Relaxed structures from a DFT study of the reaction P (adatom) + As (top layer) → P (top layer) + As (adatom) (incorporation of an adatom) on clean GaAs(110)

They can include metastable forms and reference structures, such as a clean host or a free molecule. Learned potentials proposed many of the starting structures, and made any amorphous part.

A slab (As30Ga30H12P, net moment 1 μB), relaxed in r2SCAN+rVV10 with the first 24 atoms held:
73
Lattice="11.9806 0 0 0 11.2954 0 0 0 22.5" pbc="T T F"
H 0 0.529 6.033
H 3.994 0.529 6.033
H 7.987 0.529 6.033
H 1.997 3.73 6
H 5.99 3.73 6
H 9.984 3.73 6
H 0 6.176 6.033
H 3.994 6.176 6.033
H 7.987 6.176 6.033
H 1.997 9.378 6
H 5.99 9.378 6
H 9.984 9.378 6
As 0 1.412 7.282
As 3.994 1.412 7.282
As 7.987 1.412 7.282
Ga 1.997 2.824 7.282
Ga 5.99 2.824 7.282
Ga 9.984 2.824 7.282
As 0 7.06 7.282
As 3.994 7.06 7.282
As 7.987 7.06 7.282
Ga 1.997 8.472 7.282
Ga 5.99 8.472 7.282
Ga 9.984 8.472 7.282
Ga 3.997 5.571 9.233
Ga 7.991 5.58 9.247
Ga 11.973 5.577 9.246
Ga 3.997 11.213 9.239
Ga 7.99 11.223 9.247
Ga 11.978 11.216 9.24
As 1.995 4.172 9.277
As 5.995 4.163 9.292
As 9.98 4.159 9.297
As 1.993 9.805 9.294
As 5.996 9.806 9.293
As 9.982 9.804 9.3
As 0.01 1.343 11.246
Ga 2.015 2.739 11.225
As 3.993 6.97 11.247
As 4.001 1.316 11.254
As 7.985 1.309 11.282
Ga 5.996 2.74 11.259
Ga 9.973 2.741 11.272
As 11.964 6.949 11.286
As 7.989 6.957 11.286
Ga 1.986 8.372 11.256
Ga 5.992 8.384 11.263
Ga 9.982 8.397 11.286
As 2.005 4.157 13.196
As 2.017 9.81 13.244
As 9.979 4.134 13.292
As 5.968 4.169 13.257
Ga 3.981 5.603 13.299
As 5.977 9.816 13.258
As 10.018 9.864 13.273
Ga 0.074 11.289 13.299
Ga 3.987 11.258 13.32
Ga 0.01 5.567 13.358
Ga 7.988 5.574 13.352
Ga 7.971 11.232 13.355
Ga 5.861 2.338 14.822
Ga 2 7.981 14.818
Ga 5.989 7.976 14.818
Ga 9.996 8.005 14.812
Ga 9.759 2.307 14.864
Ga 2.13 2.675 15.097
As 3.908 1.115 15.499
As 7.801 1.124 15.532
As 0.002 6.799 15.495
As 3.991 6.779 15.473
As 7.999 6.812 15.488
As 11.617 0.92 15.569
P 0.351 2.915 16.49

A slab (As30Ga30H12P, net moment 1 μB), relaxed in r2SCAN+rVV10 with the first 24 atoms held:
73
Lattice="11.9806 0 0 0 11.2954 0 0 0 22.5" pbc="T T F"
H 0 0.529 6.033
H 3.994 0.529 6.033
H 7.987 0.529 6.033
H 1.997 3.73 6
H 5.99 3.73 6
H 9.984 3.73 6
H 0 6.176 6.033
H 3.994 6.176 6.033
H 7.987 6.176 6.033
H 1.997 9.378 6
H 5.99 9.378 6
H 9.984 9.378 6
As 0 1.412 7.282
As 3.994 1.412 7.282
As 7.987 1.412 7.282
Ga 1.997 2.824 7.282
Ga 5.99 2.824 7.282
Ga 9.984 2.824 7.282
As 0 7.06 7.282
As 3.994 7.06 7.282
As 7.987 7.06 7.282
Ga 1.997 8.472 7.282
Ga 5.99 8.472 7.282
Ga 9.984 8.472 7.282
Ga 0.004 5.58 9.247
Ga 3.986 5.577 9.246
Ga 7.99 5.571 9.234
Ga 0.003 11.222 9.247
Ga 3.992 11.216 9.24
Ga 7.99 11.213 9.238
As 1.993 4.159 9.298
As 5.989 4.171 9.277
As 9.989 4.163 9.291
As 1.995 9.803 9.3
As 5.987 9.805 9.294
As 9.99 9.806 9.293
As 4.003 1.343 11.246
Ga 6.009 2.738 11.225
As 7.986 6.971 11.246
As 7.996 1.316 11.253
As 11.979 1.309 11.281
Ga 1.986 2.741 11.272
Ga 9.989 2.74 11.259
As 3.978 6.949 11.287
As 0.002 6.958 11.285
Ga 1.996 8.398 11.287
Ga 5.978 8.373 11.257
Ga 9.986 8.384 11.262
As 6 4.156 13.196
As 6.01 9.812 13.245
As 1.992 4.134 13.293
As 9.962 4.169 13.256
Ga 7.975 5.604 13.299
As 9.97 9.815 13.257
As 2.031 9.865 13.273
Ga 4.067 11.292 13.304
Ga 7.981 11.258 13.32
Ga 0.001 5.575 13.352
Ga 4.004 5.566 13.359
Ga 11.964 11.231 13.353
Ga 9.856 2.339 14.82
Ga 2.009 8.005 14.812
Ga 5.993 7.982 14.818
Ga 9.983 7.976 14.818
Ga 1.767 2.305 14.86
Ga 6.132 2.677 15.1
As 7.905 1.114 15.499
As 11.793 1.122 15.531
As 0.012 6.811 15.488
As 3.996 6.799 15.495
As 7.984 6.779 15.473
As 3.629 0.927 15.574
P 4.355 2.919 16.494

A slab (As30Ga30H12P, net moment 1 μB), relaxed in r2SCAN+rVV10 with the first 24 atoms held:
73
Lattice="11.9806 0 0 0 11.2954 0 0 0 22.5" pbc="T T F"
H 0 0.529 6.033
H 3.994 0.529 6.033
H 7.987 0.529 6.033
H 1.997 3.73 6
H 5.99 3.73 6
H 9.984 3.73 6
H 0 6.176 6.033
H 3.994 6.176 6.033
H 7.987 6.176 6.033
H 1.997 9.378 6
H 5.99 9.378 6
H 9.984 9.378 6
As 0 1.412 7.282
As 3.994 1.412 7.282
As 7.987 1.412 7.282
Ga 1.997 2.824 7.282
Ga 5.99 2.824 7.282
Ga 9.984 2.824 7.282
As 0 7.06 7.282
As 3.994 7.06 7.282
As 7.987 7.06 7.282
Ga 1.997 8.472 7.282
Ga 5.99 8.472 7.282
Ga 9.984 8.472 7.282
Ga 0 5.567 9.239
Ga 4.004 5.577 9.248
Ga 7.977 5.576 9.248
Ga 0 11.209 9.214
Ga 4.004 11.222 9.247
Ga 7.977 11.222 9.248
As 2.008 4.174 9.288
As 5.99 4.161 9.296
As 9.973 4.174 9.288
As 2.003 9.803 9.289
As 5.99 9.787 9.311
As 9.977 9.803 9.289
As 0 1.405 11.165
Ga 2.018 8.329 11.223
Ga 9.963 8.33 11.224
As 4.014 1.348 11.267
As 7.967 1.348 11.267
Ga 2.027 2.775 11.27
Ga 5.99 2.81 11.319
Ga 9.954 2.774 11.269
As 0 6.931 11.272
As 3.996 6.91 11.308
As 7.985 6.91 11.308
Ga 5.99 8.346 11.283
Ga 0 11.167 13.029
As 2.003 9.798 13.137
As 9.978 9.799 13.137
As 1.983 4.132 13.337
As 9.998 4.132 13.337
As 5.99 9.798 13.254
Ga 3.993 11.206 13.272
Ga 7.986 11.206 13.272
As 5.99 4.249 13.361
Ga 0 5.613 13.377
Ga 3.946 5.674 13.495
Ga 8.035 5.673 13.494
Ga 2.114 2.224 14.839
Ga 9.868 2.224 14.839
Ga 5.991 2.333 14.825
Ga 5.99 8.039 14.933
Ga 1.807 8.369 15.094
Ga 10.174 8.367 15.093
As 0.001 0.961 15.279
As 4.058 1.028 15.501
As 7.922 1.028 15.502
As 0 6.782 15.507
As 3.884 7.02 15.576
As 8.096 7.019 15.576
P 0 9.999 16.151

A slab (As30Ga30H12P, net moment 1 μB), relaxed in r2SCAN+rVV10 with the first 24 atoms held:
73
Lattice="11.9806 0 0 0 11.2954 0 0 0 22.5" pbc="T T F"
H 0 0.529 6.033
H 3.994 0.529 6.033
H 7.987 0.529 6.033
H 1.997 3.73 6
H 5.99 3.73 6
H 9.984 3.73 6
H 0 6.176 6.033
H 3.994 6.176 6.033
H 7.987 6.176 6.033
H 1.997 9.378 6
H 5.99 9.378 6
H 9.984 9.378 6
As 0 1.412 7.282
As 3.994 1.412 7.282
As 7.987 1.412 7.282
Ga 1.997 2.824 7.282
Ga 5.99 2.824 7.282
Ga 9.984 2.824 7.282
As 0 7.06 7.282
As 3.994 7.06 7.282
As 7.987 7.06 7.282
Ga 1.997 8.472 7.282
Ga 5.99 8.472 7.282
Ga 9.984 8.472 7.282
Ga 3.994 5.576 9.242
Ga 7.996 5.577 9.242
Ga 11.971 5.576 9.242
Ga 3.994 11.203 9.22
As 1.991 4.171 9.282
As 5.996 4.171 9.283
As 9.984 4.153 9.3
As 1.99 9.804 9.294
As 5.997 9.804 9.294
As 9.984 9.799 9.303
Ga 7.993 11.222 9.251
Ga 11.975 11.221 9.251
As 3.993 1.369 11.19
Ga 1.967 2.75 11.244
Ga 6.02 2.75 11.245
As 7.992 1.31 11.286
As 11.976 1.31 11.286
Ga 9.984 2.736 11.28
As 7.997 6.948 11.282
As 11.97 6.948 11.281
As 3.994 6.967 11.266
Ga 1.981 8.371 11.257
Ga 6.006 8.372 11.258
Ga 9.984 8.398 11.296
Ga 3.991 11.21 13.128
As 2.013 4.131 13.241
As 5.975 4.131 13.243
As 1.984 9.819 13.246
As 6.001 9.821 13.246
As 9.985 4.153 13.288
Ga 0.015 5.562 13.346
Ga 3.994 5.573 13.313
Ga 7.973 5.562 13.346
As 9.984 9.856 13.294
Ga 0.012 11.284 13.391
Ga 7.975 11.284 13.392
Ga 2.006 7.98 14.812
Ga 5.981 7.981 14.811
Ga 9.984 7.985 14.818
Ga 9.987 2.36 14.919
Ga 2.029 2.48 15.039
Ga 5.962 2.477 15.037
As 4.001 0.855 15.433
As 0.006 6.799 15.484
As 3.994 6.777 15.475
As 7.981 6.8 15.484
As 0.035 1.176 15.568
As 7.958 1.177 15.569
P 3.993 3.054 16.319

A slab (As30Ga30H12P, net moment 1 μB), relaxed in r2SCAN+rVV10 with the first 24 atoms held:
73
Lattice="11.9806 0 0 0 11.2954 0 0 0 22.5" pbc="T T F"
H 0 0.529 6.033
H 3.994 0.529 6.033
H 7.987 0.529 6.033
H 1.997 3.73 6
H 5.99 3.73 6
H 9.984 3.73 6
H 0 6.176 6.033
H 3.994 6.176 6.033
H 7.987 6.176 6.033
H 1.997 9.378 6
H 5.99 9.378 6
H 9.984 9.378 6
As 0 1.412 7.282
As 3.994 1.412 7.282
As 7.987 1.412 7.282
Ga 1.997 2.824 7.282
Ga 5.99 2.824 7.282
Ga 9.984 2.824 7.282
As 0 7.06 7.282
As 3.994 7.06 7.282
As 7.987 7.06 7.282
Ga 1.997 8.472 7.282
Ga 5.99 8.472 7.282
Ga 9.984 8.472 7.282
Ga 0 5.566 9.231
Ga 3.994 5.566 9.231
Ga 4.01 11.215 9.241
Ga 7.987 11.228 9.247
Ga 11.964 11.215 9.241
As 1.997 4.152 9.273
As 5.998 4.153 9.306
As 9.976 4.154 9.305
Ga 7.987 5.586 9.257
As 1.997 9.828 9.28
As 6.001 9.809 9.297
As 9.973 9.808 9.297
Ga 1.997 2.648 11.171
As 3.998 7.018 11.221
As 11.977 7.017 11.222
As 4.014 1.277 11.278
As 7.987 1.259 11.31
As 11.96 1.277 11.278
Ga 6.002 2.708 11.268
Ga 9.972 2.708 11.268
As 7.987 7.006 11.285
Ga 1.997 8.438 11.263
Ga 5.988 8.433 11.301
Ga 9.987 8.433 11.301
As 1.997 4.108 13.051
Ga 0.05 5.523 13.148
Ga 3.944 5.522 13.146
As 5.987 4.166 13.238
As 9.988 4.166 13.238
Ga 7.987 5.562 13.285
As 1.996 9.9 13.274
As 5.928 9.794 13.371
As 10.046 9.796 13.371
Ga 7.987 11.183 13.422
Ga 0.021 0.077 13.468
Ga 3.972 0.076 13.468
Ga 1.995 8.038 14.763
Ga 5.972 2.372 14.871
Ga 10.004 2.372 14.87
Ga 6.028 7.862 14.89
Ga 9.948 7.863 14.891
Ga 1.999 3.037 15.216
As 0.175 6.606 15.384
As 3.819 6.608 15.38
As 7.988 1.191 15.511
As 7.987 6.623 15.545
As 0.101 1.395 15.556
As 3.894 1.393 15.556
P 2.003 5.2 16.465

A slab (As30Ga30H12P, net moment 1 μB), relaxed in r2SCAN+rVV10 with the first 24 atoms held:
73
Lattice="11.9806 0 0 0 11.2954 0 0 0 22.5" pbc="T T F"
H 0 0.529 6.033
H 3.994 0.529 6.033
H 7.987 0.529 6.033
H 1.997 3.73 6
H 5.99 3.73 6
H 9.984 3.73 6
H 0 6.176 6.033
H 3.994 6.176 6.033
H 7.987 6.176 6.033
H 1.997 9.378 6
H 5.99 9.378 6
H 9.984 9.378 6
As 0 1.412 7.282
As 3.994 1.412 7.282
As 7.987 1.412 7.282
Ga 1.997 2.824 7.282
Ga 5.99 2.824 7.282
Ga 9.984 2.824 7.282
As 0 7.06 7.282
As 3.994 7.06 7.282
As 7.987 7.06 7.282
Ga 1.997 8.472 7.282
Ga 5.99 8.472 7.282
Ga 9.984 8.472 7.282
Ga 0.002 5.58 9.247
Ga 3.987 5.577 9.245
Ga 7.991 5.572 9.235
Ga 0.002 11.223 9.248
Ga 3.992 11.215 9.238
Ga 7.991 11.213 9.239
As 1.993 4.161 9.294
As 5.99 4.172 9.278
As 9.989 4.162 9.293
As 1.995 9.804 9.299
As 5.987 9.805 9.294
As 9.99 9.805 9.294
As 4.002 1.345 11.24
Ga 6.01 2.738 11.225
As 0 1.307 11.286
As 7.996 1.315 11.256
Ga 1.984 2.743 11.266
Ga 9.991 2.738 11.261
As 0.001 6.956 11.286
As 3.977 6.952 11.283
As 7.986 6.971 11.251
Ga 1.992 8.398 11.284
Ga 5.979 8.375 11.258
Ga 9.986 8.385 11.266
As 5.995 4.157 13.198
As 1.99 4.13 13.283
As 9.962 4.167 13.261
Ga 3.995 5.566 13.349
Ga 7.975 5.6 13.302
As 6.012 9.812 13.25
As 9.976 9.818 13.262
As 2.031 9.861 13.271
Ga 4.066 11.286 13.289
Ga 7.985 11.256 13.322
Ga 0.003 5.571 13.351
Ga 11.97 11.238 13.368
Ga 9.871 2.342 14.836
Ga 2.009 8.004 14.813
Ga 5.993 7.978 14.82
Ga 9.985 7.975 14.819
Ga 1.808 2.302 14.862
Ga 6.116 2.656 15.087
P 3.606 0.942 15.417
As 7.909 1.113 15.503
As 11.818 1.134 15.545
As 0.013 6.809 15.488
As 3.995 6.793 15.49
As 7.986 6.778 15.475
As 4.223 2.88 16.513

A slab (As30Ga30H12P, net moment 1 μB), relaxed in r2SCAN+rVV10 with the first 24 atoms held:
73
Lattice="11.9806 0 0 0 11.2954 0 0 0 22.5" pbc="T T F"
H 0 0.529 6.033
H 3.994 0.529 6.033
H 7.987 0.529 6.033
H 1.997 3.73 6
H 5.99 3.73 6
H 9.984 3.73 6
H 0 6.176 6.033
H 3.994 6.176 6.033
H 7.987 6.176 6.033
H 1.997 9.378 6
H 5.99 9.378 6
H 9.984 9.378 6
As 0 1.412 7.282
As 3.994 1.412 7.282
As 7.987 1.412 7.282
Ga 1.997 2.824 7.282
Ga 5.99 2.824 7.282
Ga 9.984 2.824 7.282
As 0 7.06 7.282
As 3.994 7.06 7.282
As 7.987 7.06 7.282
Ga 1.997 8.472 7.282
Ga 5.99 8.472 7.282
Ga 9.984 8.472 7.282
Ga 3.993 5.576 9.242
Ga 7.994 5.578 9.243
Ga 11.975 5.578 9.244
Ga 3.993 11.203 9.221
Ga 7.993 11.22 9.249
Ga 11.975 11.22 9.25
As 1.991 4.17 9.282
As 5.996 4.171 9.28
As 9.984 4.156 9.301
As 1.991 9.804 9.296
As 5.996 9.804 9.295
As 9.984 9.798 9.302
As 3.994 1.365 11.194
Ga 1.969 2.749 11.242
Ga 6.018 2.749 11.239
As 7.991 1.307 11.282
As 11.977 1.307 11.284
Ga 9.984 2.733 11.277
As 3.993 6.964 11.269
As 7.991 6.951 11.283
As 11.977 6.952 11.285
Ga 1.989 8.381 11.268
Ga 5.998 8.378 11.265
Ga 9.984 8.39 11.288
As 2.007 4.125 13.243
As 5.977 4.124 13.239
Ga 4.001 11.24 13.164
As 9.982 4.15 13.285
Ga 0.014 5.559 13.344
Ga 3.993 5.561 13.311
Ga 7.97 5.559 13.343
As 1.997 9.83 13.263
As 5.996 9.824 13.261
As 9.984 9.841 13.285
Ga 0.006 11.271 13.384
Ga 7.981 11.27 13.381
Ga 2.005 7.979 14.818
Ga 5.984 7.976 14.819
Ga 9.984 7.978 14.817
Ga 9.976 2.347 14.904
Ga 2.02 2.431 14.993
Ga 5.956 2.442 15.002
P 3.974 0.998 15.325
As 0.007 6.794 15.485
As 3.994 6.767 15.473
As 7.982 6.792 15.485
As 0.018 1.156 15.56
As 7.954 1.153 15.556
As 3.999 3.103 16.446

A slab (As30Ga30H12P, net moment 1 μB), relaxed in r2SCAN+rVV10 with the first 24 atoms held:
73
Lattice="11.9806 0 0 0 11.2954 0 0 0 22.5" pbc="T T F"
H 0 0.529 6.033
H 3.994 0.529 6.033
H 7.987 0.529 6.033
H 1.997 3.73 6
H 5.99 3.73 6
H 9.984 3.73 6
H 0 6.176 6.033
H 3.994 6.176 6.033
H 7.987 6.176 6.033
H 1.997 9.378 6
H 5.99 9.378 6
H 9.984 9.378 6
As 0 1.412 7.282
As 3.994 1.412 7.282
As 7.987 1.412 7.282
Ga 1.997 2.824 7.282
Ga 5.99 2.824 7.282
Ga 9.984 2.824 7.282
As 0 7.06 7.282
As 3.994 7.06 7.282
As 7.987 7.06 7.282
Ga 1.997 8.472 7.282
Ga 5.99 8.472 7.282
Ga 9.984 8.472 7.282
Ga 3.994 5.558 9.221
Ga 3.994 11.223 9.24
Ga 7.995 11.225 9.243
Ga 11.973 11.225 9.243
As 1.991 4.157 9.295
As 5.996 4.157 9.295
As 9.984 4.153 9.303
Ga 7.992 5.574 9.252
Ga 11.975 5.574 9.252
As 1.99 9.818 9.281
As 5.997 9.818 9.281
As 9.984 9.8 9.302
As 3.993 7.015 11.189
Ga 1.969 8.397 11.242
Ga 6.018 8.397 11.242
As 3.994 1.315 11.263
As 7.993 1.306 11.281
As 11.975 1.306 11.281
Ga 1.989 2.732 11.264
Ga 5.999 2.732 11.264
Ga 9.984 2.749 11.292
As 7.989 6.953 11.29
As 11.978 6.953 11.289
Ga 9.984 8.379 11.281
Ga 3.993 5.6 13.157
As 2.012 9.772 13.243
As 5.976 9.771 13.243
As 1.999 4.179 13.261
As 5.987 4.179 13.261
As 9.984 4.2 13.293
As 9.984 9.803 13.284
Ga 0.019 11.205 13.338
Ga 3.994 11.213 13.311
Ga 7.969 11.205 13.338
Ga 0.012 5.627 13.397
Ga 7.975 5.628 13.398
Ga 2.04 2.304 14.789
Ga 5.944 2.305 14.789
Ga 9.983 2.331 14.822
Ga 9.985 8.007 14.911
Ga 2.016 8.114 15.034
Ga 5.972 8.116 15.036
P 3.992 1.154 15.337
As 0.024 1.146 15.477
As 7.962 1.147 15.476
As 3.995 6.56 15.457
As 0.022 6.823 15.567
As 7.966 6.824 15.567
As 3.994 8.909 16.406

A slab (As30Ga30H12P, net moment 1 μB), relaxed in r2SCAN+rVV10 with the first 24 atoms held:
73
Lattice="11.9806 0 0 0 11.2954 0 0 0 22.5" pbc="T T F"
H 0 0.529 6.033
H 3.994 0.529 6.033
H 7.987 0.529 6.033
H 1.997 3.73 6
H 5.99 3.73 6
H 9.984 3.73 6
H 0 6.176 6.033
H 3.994 6.176 6.033
H 7.987 6.176 6.033
H 1.997 9.378 6
H 5.99 9.378 6
H 9.984 9.378 6
As 0 1.412 7.282
As 3.994 1.412 7.282
As 7.987 1.412 7.282
Ga 1.997 2.824 7.282
Ga 5.99 2.824 7.282
Ga 9.984 2.824 7.282
As 0 7.06 7.282
As 3.994 7.06 7.282
As 7.987 7.06 7.282
Ga 1.997 8.472 7.282
Ga 5.99 8.472 7.282
Ga 9.984 8.472 7.282
Ga 3.995 5.572 9.233
Ga 7.991 5.581 9.249
Ga 11.973 5.578 9.248
Ga 3.997 11.211 9.236
Ga 7.99 11.222 9.247
Ga 11.978 11.216 9.24
As 1.995 4.173 9.274
As 5.995 4.165 9.292
As 9.98 4.16 9.298
As 1.993 9.805 9.295
As 5.997 9.805 9.292
As 9.983 9.801 9.302
As 0.009 1.344 11.245
As 4.001 1.314 11.248
Ga 2.017 2.738 11.219
As 3.991 6.973 11.246
As 7.985 1.308 11.28
Ga 5.994 2.74 11.258
Ga 9.972 2.742 11.273
As 11.969 6.945 11.293
As 7.989 6.958 11.289
Ga 1.986 8.379 11.263
Ga 5.991 8.384 11.262
Ga 9.986 8.395 11.29
As 2.011 4.143 13.196
Ga 0.069 0.007 13.307
As 9.976 4.128 13.298
As 5.966 4.167 13.259
Ga 3.978 5.601 13.293
As 2.014 9.821 13.255
As 5.971 9.815 13.257
As 10.02 9.865 13.276
Ga 7.969 11.225 13.35
Ga 3.987 11.267 13.322
Ga 0.013 5.553 13.362
Ga 7.987 5.571 13.354
Ga 5.847 2.313 14.795
Ga 2.002 7.983 14.82
Ga 5.987 7.976 14.817
Ga 9.995 8.003 14.814
Ga 9.758 2.289 14.86
Ga 2.218 2.645 15.084
P 3.943 1.144 15.375
As 7.79 1.114 15.525
As 0.004 6.797 15.494
As 3.99 6.775 15.469
As 7.997 6.811 15.489
As 11.628 0.932 15.58
As 0.447 2.99 16.614

A slab (As30Ga30H12P, net moment 1 μB), relaxed in r2SCAN+rVV10 with the first 24 atoms held:
73
Lattice="11.9806 0 0 0 11.2954 0 0 0 22.5" pbc="T T F"
H 0 0.529 6.033
H 3.994 0.529 6.033
H 7.987 0.529 6.033
H 1.997 3.73 6
H 5.99 3.73 6
H 9.984 3.73 6
H 0 6.176 6.033
H 3.994 6.176 6.033
H 7.987 6.176 6.033
H 1.997 9.378 6
H 5.99 9.378 6
H 9.984 9.378 6
As 0 1.412 7.282
As 3.994 1.412 7.282
As 7.987 1.412 7.282
Ga 1.997 2.824 7.282
Ga 5.99 2.824 7.282
Ga 9.984 2.824 7.282
As 0 7.06 7.282
As 3.994 7.06 7.282
As 7.987 7.06 7.282
Ga 1.997 8.472 7.282
Ga 5.99 8.472 7.282
Ga 9.984 8.472 7.282
Ga 0.007 5.578 9.248
Ga 3.99 5.58 9.246
Ga 7.986 5.572 9.235
Ga 0.001 11.216 9.241
Ga 3.99 11.221 9.243
Ga 7.984 11.212 9.239
As 2 4.16 9.296
As 5.987 4.165 9.29
As 9.986 4.171 9.278
As 1.997 9.803 9.3
As 5.984 9.806 9.292
As 9.988 9.804 9.296
As 11.973 1.343 11.248
Ga 9.965 2.735 11.226
As 7.989 6.972 11.25
As 3.995 1.306 11.273
As 7.977 1.315 11.254
Ga 2.009 2.742 11.27
Ga 5.982 2.74 11.255
As 0.015 6.946 11.293
As 3.99 6.96 11.282
Ga 1.996 8.399 11.288
Ga 5.988 8.383 11.26
Ga 9.998 8.377 11.264
As 9.97 4.148 13.2
Ga 11.919 0.008 13.314
As 2.008 4.127 13.296
As 6.006 4.171 13.253
Ga 3.99 5.577 13.345
Ga 7.999 5.6 13.299
As 6.006 9.81 13.256
As 9.972 9.821 13.254
As 1.968 9.866 13.278
Ga 4.017 11.23 13.349
Ga 7.991 11.256 13.32
Ga 11.97 5.554 13.363
Ga 2.254 2.266 14.827
Ga 6.068 2.314 14.786
Ga 1.988 8.004 14.816
Ga 5.992 7.973 14.818
Ga 9.981 7.983 14.818
Ga 9.794 2.688 15.121
P 4.174 1.149 15.387
As 8.021 1.112 15.499
As 3.983 6.806 15.487
As 7.991 6.777 15.472
As 11.979 6.798 15.494
As 0.386 0.932 15.582
As 11.612 3.011 16.605

A slab (As30Ga30H12P, net moment 1 μB), relaxed in r2SCAN+rVV10 with the first 24 atoms held:
73
Lattice="11.9806 0 0 0 11.2954 0 0 0 22.5" pbc="T T F"
H 0 0.529 6.033
H 3.994 0.529 6.033
H 7.987 0.529 6.033
H 1.997 3.73 6
H 5.99 3.73 6
H 9.984 3.73 6
H 0 6.176 6.033
H 3.994 6.176 6.033
H 7.987 6.176 6.033
H 1.997 9.378 6
H 5.99 9.378 6
H 9.984 9.378 6
As 0 1.412 7.282
As 3.994 1.412 7.282
As 7.987 1.412 7.282
Ga 1.997 2.824 7.282
Ga 5.99 2.824 7.282
Ga 9.984 2.824 7.282
As 0 7.06 7.282
As 3.994 7.06 7.282
As 7.987 7.06 7.282
Ga 1.997 8.472 7.282
Ga 5.99 8.472 7.282
Ga 9.984 8.472 7.282
Ga 3.993 5.567 9.24
Ga 7.997 5.577 9.249
Ga 11.971 5.577 9.249
Ga 3.994 11.207 9.213
Ga 7.997 11.222 9.248
Ga 11.97 11.222 9.248
As 1.987 4.174 9.289
As 6 4.174 9.289
As 9.984 4.161 9.297
As 1.99 9.803 9.287
As 5.997 9.803 9.287
As 9.984 9.786 9.313
As 3.993 1.399 11.166
Ga 1.978 8.332 11.222
Ga 6.01 8.332 11.221
As 8.004 1.347 11.267
As 11.964 1.347 11.267
Ga 1.97 2.776 11.271
Ga 6.017 2.776 11.271
Ga 9.984 2.804 11.315
As 0 6.909 11.31
As 3.994 6.934 11.271
As 7.988 6.909 11.31
Ga 9.984 8.344 11.286
Ga 3.994 11.174 13.043
As 1.991 9.799 13.139
As 5.997 9.799 13.138
As 2.02 4.129 13.343
As 5.968 4.129 13.343
As 9.984 9.802 13.254
Ga 0.002 11.209 13.274
Ga 7.985 11.209 13.274
As 9.984 4.233 13.358
Ga 3.994 5.622 13.38
Ga 0.045 5.654 13.488
Ga 7.942 5.654 13.488
Ga 1.94 2.2 14.829
Ga 6.048 2.201 14.829
Ga 9.984 2.323 14.834
Ga 9.984 8.033 14.919
Ga 2.148 8.34 15.072
Ga 5.839 8.341 15.072
P 3.994 0.989 15.178
As 8.024 1.033 15.499
As 11.944 1.033 15.5
As 3.994 6.81 15.511
As 0.093 6.995 15.571
As 7.894 6.995 15.571
As 3.994 10.117 16.229

A slab (As30Ga30H12P, net moment 1 μB), relaxed in r2SCAN+rVV10 with the first 24 atoms held:
73
Lattice="11.9806 0 0 0 11.2954 0 0 0 22.5" pbc="T T F"
H 0 0.529 6.033
H 3.994 0.529 6.033
H 7.987 0.529 6.033
H 1.997 3.73 6
H 5.99 3.73 6
H 9.984 3.73 6
H 0 6.176 6.033
H 3.994 6.176 6.033
H 7.987 6.176 6.033
H 1.997 9.378 6
H 5.99 9.378 6
H 9.984 9.378 6
As 0 1.412 7.282
As 3.994 1.412 7.282
As 7.987 1.412 7.282
Ga 1.997 2.824 7.282
Ga 5.99 2.824 7.282
Ga 9.984 2.824 7.282
As 0 7.06 7.282
As 3.994 7.06 7.282
As 7.987 7.06 7.282
Ga 1.997 8.472 7.282
Ga 5.99 8.472 7.282
Ga 9.984 8.472 7.282
Ga 3.993 5.561 9.215
Ga 7.995 5.575 9.248
Ga 11.972 5.575 9.248
Ga 3.994 11.215 9.238
Ga 7.997 11.224 9.248
Ga 11.971 11.224 9.248
As 9.984 4.142 9.311
As 1.991 4.157 9.288
As 5.997 4.156 9.287
As 1.987 9.82 9.289
As 6 9.82 9.289
As 9.984 9.807 9.297
Ga 1.979 2.689 11.225
Ga 6.009 2.69 11.225
As 3.994 7.041 11.175
As -0.001 1.268 11.304
As 3.994 1.288 11.267
As 7.988 1.268 11.304
Ga 9.984 2.701 11.283
As 8.002 6.991 11.271
As 11.965 6.991 11.272
Ga 1.973 8.421 11.271
Ga 6.014 8.421 11.271
Ga 9.984 8.445 11.311
Ga 3.993 5.52 13.056
As 1.992 4.144 13.153
As 5.995 4.143 13.152
As 9.984 4.15 13.258
Ga 0.004 5.556 13.281
Ga 7.983 5.555 13.28
As 2.016 9.792 13.333
As 5.971 9.792 13.333
As 9.984 9.882 13.347
Ga 3.994 11.283 13.383
Ga 0.041 0.01 13.475
Ga 7.947 0.01 13.474
Ga 1.881 7.893 14.841
Ga 6.105 7.893 14.841
Ga 9.983 7.978 14.824
Ga 9.984 2.38 14.925
Ga 2.175 2.647 15.066
Ga 5.813 2.645 15.064
As 3.993 6.652 15.283
P 3.994 1.192 15.383
As 8.045 6.685 15.504
As 11.922 6.686 15.504
As 0.1 1.328 15.568
As 7.888 1.328 15.568
As 3.994 4.304 16.261
